Relaxed structures: P-4m2 HgCdTe2(100) [zincblende (110)] on Fd-3m Ge(110)

3 cells of HgCdTe2(100) on 4 of Ge(110), with [011] along [1-10]; the film is strained by +0.2% and −0.3% in the plane and +0.2% along its normal. The learned potential PET-MAD placed the film on the substrate, for up to three pairs of terminations. DFT then relaxed up to 6 Å on each side of the interface, with the rest of the substrate held and the rest of the film rigid, and the same atoms of each slab alone.

The interface (15 Cd, 88 Ge, 8 H, 15 Hg and 30 Te atoms), relaxed in r2SCAN+rVV10:
156
Lattice="8.0016 0 0 0 11.316 0 0 0 57.6" pbc="T T F"
H 0.011 1.942 6.532
H 4.012 1.942 6.532
H 2.002 5.136 6.528
H 6.002 5.136 6.528
H 0.011 7.6 6.532
H 4.012 7.6 6.532
H 2.002 10.794 6.528
H 6.002 10.794 6.528
Ge 0.004 2.852 7.774
Ge 4.005 2.852 7.774
Ge 2.004 4.229 7.774
Ge 6.005 4.229 7.774
Ge 0.004 8.509 7.774
Ge 4.005 8.509 7.774
Ge 2.004 9.887 7.774
Ge 6.005 9.887 7.774
Ge 2.004 0.001 9.746
Ge 6.005 0.001 9.746
Ge 0.004 1.418 9.745
Ge 4.005 1.418 9.745
Ge 2.004 5.659 9.746
Ge 6.005 5.659 9.746
Ge 0.004 7.076 9.745
Ge 4.005 7.076 9.745
Ge 0.002 2.829 11.748
Ge 4.003 2.829 11.748
Ge 2.003 4.246 11.747
Ge 6.004 4.246 11.747
Ge 0.002 8.487 11.748
Ge 4.003 8.487 11.748
Ge 2.003 9.904 11.747
Ge 6.004 9.904 11.747
Ge 2 0 13.748
Ge 6.001 0 13.748
Ge 0 1.414 13.748
Ge 4.001 1.414 13.748
Ge 2 5.658 13.748
Ge 6.001 5.658 13.748
Ge 0 7.073 13.748
Ge 4.001 7.073 13.748
Ge 0 2.829 15.749
Ge 4.001 2.829 15.749
Ge 2 4.244 15.749
Ge 6.001 4.244 15.749
Ge 0 8.487 15.749
Ge 4.001 8.487 15.749
Ge 2 9.902 15.749
Ge 6.001 9.902 15.749
Ge 2 0 17.749
Ge 6.001 0 17.749
Ge 0 1.414 17.749
Ge 4.001 1.414 17.749
Ge 2 5.658 17.749
Ge 6.001 5.658 17.749
Ge 0 7.073 17.749
Ge 4.001 7.073 17.749
Ge 0 2.829 19.75
Ge 4.001 2.829 19.75
Ge 2 4.244 19.75
Ge 6.001 4.244 19.75
Ge 0 8.487 19.75
Ge 4.001 8.487 19.75
Ge 2 9.902 19.75
Ge 6.001 9.902 19.75
Ge 2 0 21.75
Ge 6.001 0 21.75
Ge 0 1.414 21.75
Ge 4.001 1.414 21.75
Ge 2 5.658 21.75
Ge 6.001 5.658 21.75
Ge 0 7.073 21.75
Ge 4.001 7.073 21.75
Ge 0.009 2.884 23.706
Ge 4.038 2.897 23.722
Ge 1.983 9.829 23.714
Ge 5.984 9.862 23.735
Ge 2.017 4.28 23.765
Ge 6.032 4.315 23.787
Ge 3.995 8.434 23.772
Ge 7.971 8.421 23.825
Ge 2.005 0.098 25.546
Ge 4.028 1.409 25.643
Ge 7.973 1.435 25.628
Ge 6.037 11.289 25.689
Ge 1.998 5.606 25.841
Ge 4 7.063 25.827
Ge 5.975 5.614 25.905
Ge 0.031 7.063 25.944
Ge 2.222 10.156 27.58
Ge 3.716 2.636 27.748
Ge 4.164 8.695 27.661
Ge 7.885 2.6 27.75
Ge 5.847 3.93 27.77
Ge 1.795 4.132 27.811
Ge 0.168 8.774 27.822
Ge 6.14 10.143 27.852
Hg 7.048 0.771 29.364
Te 3.138 0.609 29.492
Hg 1.238 5.39 29.917
Te 6.123 5.29 29.951
Hg 4.098 7.896 30
Te 0.888 8.148 30.31
Te 7.129 0.382 32.194
Cd 1.827 1.183 32.203
Cd 4.58 4.685 32.2
Te 1.891 4.013 32.337
Cd 7.135 8.901 32.375
Te 4.681 7.603 32.635
Te 3.219 0.357 34.612
Hg 5.898 1.294 34.62
Te 5.886 4.129 34.612
Hg 0.564 5.066 34.62
Te 0.552 7.901 34.612
Hg 3.231 8.838 34.62
Te 7.225 0.321 36.927
Cd 1.881 1.27 36.922
Te 1.891 4.093 36.927
Cd 4.549 5.042 36.922
Te 4.558 7.865 36.927
Cd 7.216 8.814 36.922
Te 3.219 0.357 39.23
Hg 5.898 1.294 39.238
Te 5.886 4.129 39.23
Hg 0.564 5.066 39.238
Te 0.552 7.901 39.23
Hg 3.231 8.838 39.238
Te 7.225 0.321 41.545
Cd 1.881 1.27 41.541
Te 1.891 4.093 41.545
Cd 4.549 5.042 41.541
Te 4.558 7.865 41.545
Cd 7.216 8.814 41.541
Te 3.219 0.357 43.849
Te 5.886 4.129 43.849
Te 0.552 7.901 43.849
Hg 5.898 1.294 43.856
Hg 0.564 5.066 43.856
Hg 3.231 8.838 43.856
Te 7.225 0.321 46.163
Cd 1.881 1.27 46.159
Te 1.891 4.093 46.163
Cd 4.549 5.042 46.159
Te 4.558 7.865 46.163
Cd 7.216 8.814 46.159
Te 3.265 0.295 48.415
Te 5.932 4.067 48.415
Te 0.598 7.839 48.415
Hg 5.981 1.203 48.584
Hg 0.647 4.975 48.584
Hg 3.314 8.747 48.584
Cd 1.526 1.532 50.182
Cd 4.193 5.304 50.182
Cd 6.86 9.076 50.182
Te 7.118 0.408 51.011
Te 1.784 4.181 51.011
Te 4.451 7.952 51.011

The strained slab of P-4m2 HgCdTe2(100) [zincblende (110)] alone (15 Cd, 15 Hg and 30 Te atoms), relaxed in r2SCAN+rVV10:
60
Lattice="8.0016 0 0 0 11.316 0 0 0 34.56" pbc="T T F"
Te 3.174 0.439 6.686
Te 5.842 4.211 6.686
Te 0.507 7.983 6.686
Hg 5.562 1.58 7.5
Hg 0.228 5.352 7.5
Hg 2.896 9.124 7.5
Cd 2.002 1.265 9.098
Cd 4.67 5.037 9.098
Cd 7.337 8.809 9.098
Te 7.329 0.328 9.234
Te 1.995 4.1 9.234
Te 4.662 7.872 9.234
Te 3.263 0.369 11.49
Hg 5.942 1.305 11.498
Te 5.93 4.141 11.49
Hg 0.608 5.077 11.498
Te 0.596 7.913 11.49
Hg 3.275 8.849 11.498
Te 7.269 0.332 13.805
Cd 1.926 1.282 13.801
Te 1.935 4.104 13.805
Cd 4.593 5.054 13.801
Te 4.602 7.876 13.805
Cd 7.26 8.826 13.801
Te 3.263 0.369 16.109
Hg 5.942 1.305 16.116
Te 5.93 4.141 16.109
Hg 0.608 5.077 16.116
Te 0.596 7.913 16.109
Hg 3.275 8.849 16.116
Te 7.269 0.332 18.423
Cd 1.926 1.282 18.419
Te 1.935 4.104 18.423
Cd 4.593 5.054 18.419
Te 4.602 7.876 18.423
Cd 7.26 8.826 18.419
Te 3.263 0.369 20.727
Hg 5.942 1.305 20.735
Te 5.93 4.141 20.727
Hg 0.608 5.077 20.735
Te 0.596 7.913 20.727
Hg 3.275 8.849 20.735
Te 7.269 0.332 23.042
Cd 1.926 1.282 23.037
Te 1.935 4.104 23.042
Cd 4.593 5.054 23.037
Te 4.602 7.876 23.042
Cd 7.26 8.826 23.037
Te 3.309 0.306 25.293
Te 5.976 4.078 25.293
Te 0.642 7.85 25.293
Hg 6.026 1.215 25.463
Hg 0.691 4.987 25.463
Hg 3.358 8.759 25.463
Cd 1.57 1.544 27.061
Cd 4.237 5.316 27.061
Cd 6.904 9.088 27.061
Te 7.162 0.42 27.889
Te 1.828 4.192 27.889
Te 4.495 7.964 27.889

The interface (15 Cd, 88 Ge, 8 H, 15 Hg and 30 Te atoms), relaxed in r2SCAN+rVV10:
156
Lattice="8.0016 0 0 0 11.316 0 0 0 60.48" pbc="T T F"
H 0.011 1.942 7.928
H 4.012 1.942 7.928
H 2.002 5.136 7.924
H 6.002 5.136 7.924
H 0.011 7.6 7.928
H 4.012 7.6 7.928
H 2.002 10.794 7.924
H 6.002 10.794 7.924
Ge 0.004 2.852 9.17
Ge 4.005 2.852 9.17
Ge 2.004 4.229 9.17
Ge 6.005 4.229 9.17
Ge 0.004 8.509 9.17
Ge 4.005 8.509 9.17
Ge 2.004 9.887 9.17
Ge 6.005 9.887 9.17
Ge 2.004 0.001 11.142
Ge 6.005 0.001 11.142
Ge 0.004 1.418 11.141
Ge 4.005 1.418 11.141
Ge 2.004 5.659 11.142
Ge 6.005 5.659 11.142
Ge 0.004 7.076 11.141
Ge 4.005 7.076 11.141
Ge 0.002 2.829 13.144
Ge 4.003 2.829 13.144
Ge 2.003 4.246 13.144
Ge 6.004 4.246 13.144
Ge 0.002 8.487 13.144
Ge 4.003 8.487 13.144
Ge 2.003 9.904 13.144
Ge 6.004 9.904 13.144
Ge 2 0 15.144
Ge 6.001 0 15.144
Ge 0 1.414 15.144
Ge 4.001 1.414 15.144
Ge 2 5.658 15.144
Ge 6.001 5.658 15.144
Ge 0 7.073 15.144
Ge 4.001 7.073 15.144
Ge 0 2.829 17.145
Ge 4.001 2.829 17.145
Ge 2 4.244 17.145
Ge 6.001 4.244 17.145
Ge 0 8.487 17.145
Ge 4.001 8.487 17.145
Ge 2 9.902 17.145
Ge 6.001 9.902 17.145
Ge 2 0 19.145
Ge 6.001 0 19.145
Ge 0 1.414 19.145
Ge 4.001 1.414 19.145
Ge 2 5.658 19.145
Ge 6.001 5.658 19.145
Ge 0 7.073 19.145
Ge 4.001 7.073 19.145
Ge 0 2.829 21.146
Ge 4.001 2.829 21.146
Ge 2 4.244 21.146
Ge 6.001 4.244 21.146
Ge 0 8.487 21.146
Ge 4.001 8.487 21.146
Ge 2 9.902 21.146
Ge 6.001 9.902 21.146
Ge 2 0 23.146
Ge 6.001 0 23.146
Ge 0 1.414 23.146
Ge 4.001 1.414 23.146
Ge 2 5.658 23.146
Ge 6.001 5.658 23.146
Ge 0 7.073 23.146
Ge 4.001 7.073 23.146
Ge 1.972 4.2 25.131
Ge 5.989 4.159 25.098
Ge 4.005 8.537 25.103
Ge 0.029 8.559 25.116
Ge 3.967 2.773 25.196
Ge 7.997 2.767 25.168
Ge 6.009 9.945 25.176
Ge 2.028 9.979 25.212
Ge 5.996 5.711 26.951
Ge 0.002 7.047 27.014
Ge 3.957 7.04 26.987
Ge 2.002 5.603 27.104
Ge 7.984 1.434 27.245
Ge 1.978 0.013 27.336
Ge 4.045 1.436 27.308
Ge 5.998 11.271 27.264
Ge 6.295 4.482 29.011
Ge 4.163 3.179 29.136
Ge 3.942 8.183 29.099
Ge 7.687 8.316 29.08
Ge 1.872 9.525 29.111
Ge 0.189 2.932 29.189
Ge 2.099 4.489 29.303
Ge 5.781 9.822 29.254
Cd 2.875 6.503 30.828
Te 7.125 6.346 30.9
Cd 7.347 2.23 31.48
Cd 4.863 10.608 31.537
Te 4.513 2.113 31.585
Te 2.178 9.654 31.759
Te 3.272 6.167 33.653
Hg 5.93 7.059 33.791
Hg 0.777 10.945 33.762
Te 0.729 2.408 33.867
Hg 3.424 3.429 33.862
Te 6.147 9.859 33.904
Te 4.655 2.279 36.089
Cd 7.313 3.229 36.085
Te 7.322 6.051 36.089
Cd 1.979 7.001 36.085
Te 1.988 9.823 36.089
Cd 4.646 10.773 36.085
Te 0.649 2.316 38.393
Hg 3.328 3.252 38.401
Te 3.316 6.088 38.393
Hg 5.995 7.024 38.401
Te 5.983 9.86 38.393
Hg 0.661 10.796 38.401
Te 4.655 2.279 40.708
Cd 7.313 3.229 40.703
Te 7.322 6.051 40.708
Cd 1.979 7.001 40.703
Te 1.988 9.823 40.708
Cd 4.646 10.773 40.703
Te 0.649 2.316 43.011
Hg 3.328 3.252 43.019
Te 3.316 6.088 43.011
Hg 5.995 7.024 43.019
Te 5.983 9.86 43.011
Hg 0.661 10.796 43.019
Te 4.655 2.279 45.326
Cd 7.313 3.229 45.322
Te 7.322 6.051 45.326
Cd 1.979 7.001 45.322
Te 1.988 9.823 45.326
Cd 4.646 10.773 45.322
Te 0.649 2.316 47.63
Hg 3.328 3.252 47.637
Te 3.316 6.088 47.63
Hg 5.995 7.024 47.637
Te 5.983 9.86 47.63
Hg 0.661 10.796 47.637
Te 4.71 2.28 49.92
Te 7.378 6.052 49.92
Te 2.043 9.824 49.92
Cd 7.389 3.214 50.011
Cd 2.054 6.986 50.011
Cd 4.721 10.758 50.011
Hg 2.949 3.53 51.662
Hg 5.616 7.302 51.662
Hg 0.281 11.074 51.662
Te 0.541 2.402 52.457
Te 3.209 6.174 52.457
Te 5.876 9.946 52.457

The strained slab of P-4m2 HgCdTe2(100) [zincblende (110)] alone (15 Cd, 15 Hg and 30 Te atoms), relaxed in r2SCAN+rVV10:
60
Lattice="8.0016 0 0 0 11.316 0 0 0 34.56" pbc="T T F"
Te 4.616 2.274 6.675
Te 7.282 6.046 6.672
Te 1.946 9.818 6.671
Cd 7.027 3.396 7.497
Cd 1.692 7.169 7.497
Cd 4.359 10.94 7.498
Hg 3.48 3.066 9.103
Hg 6.147 6.836 9.101
Hg 0.814 10.609 9.102
Te 0.764 2.157 9.264
Te 3.431 5.93 9.264
Te 6.098 9.7 9.264
Te 4.725 2.185 11.521
Cd 7.383 3.135 11.516
Te 7.392 5.957 11.521
Cd 2.049 6.907 11.516
Te 2.058 9.729 11.521
Cd 4.716 10.678 11.516
Te 0.719 2.221 13.824
Hg 3.398 3.158 13.832
Te 3.386 5.994 13.824
Hg 6.065 6.93 13.832
Te 6.053 9.765 13.824
Hg 0.731 10.702 13.832
Te 4.725 2.185 16.139
Cd 7.383 3.135 16.135
Te 7.392 5.957 16.139
Cd 2.049 6.907 16.135
Te 2.058 9.729 16.139
Cd 4.716 10.678 16.135
Te 0.719 2.221 18.443
Te 3.386 5.994 18.443
Te 6.053 9.765 18.443
Hg 3.398 3.158 18.45
Hg 6.065 6.93 18.45
Hg 0.731 10.702 18.45
Te 4.725 2.185 20.757
Cd 7.383 3.135 20.753
Te 7.392 5.957 20.757
Cd 2.049 6.907 20.753
Te 2.058 9.729 20.757
Cd 4.716 10.678 20.753
Te 0.719 2.221 23.061
Hg 3.398 3.158 23.069
Te 3.386 5.994 23.061
Hg 6.065 6.93 23.069
Te 6.053 9.765 23.061
Hg 0.731 10.702 23.069
Te 4.78 2.186 25.352
Cd 7.459 3.12 25.442
Te 7.447 5.958 25.352
Cd 2.124 6.892 25.442
Te 2.113 9.73 25.352
Cd 4.792 10.664 25.442
Hg 3.018 3.436 27.093
Hg 5.686 7.208 27.093
Hg 0.351 10.98 27.093
Te 0.611 2.308 27.889
Te 3.279 6.08 27.889
Te 5.946 9.852 27.889
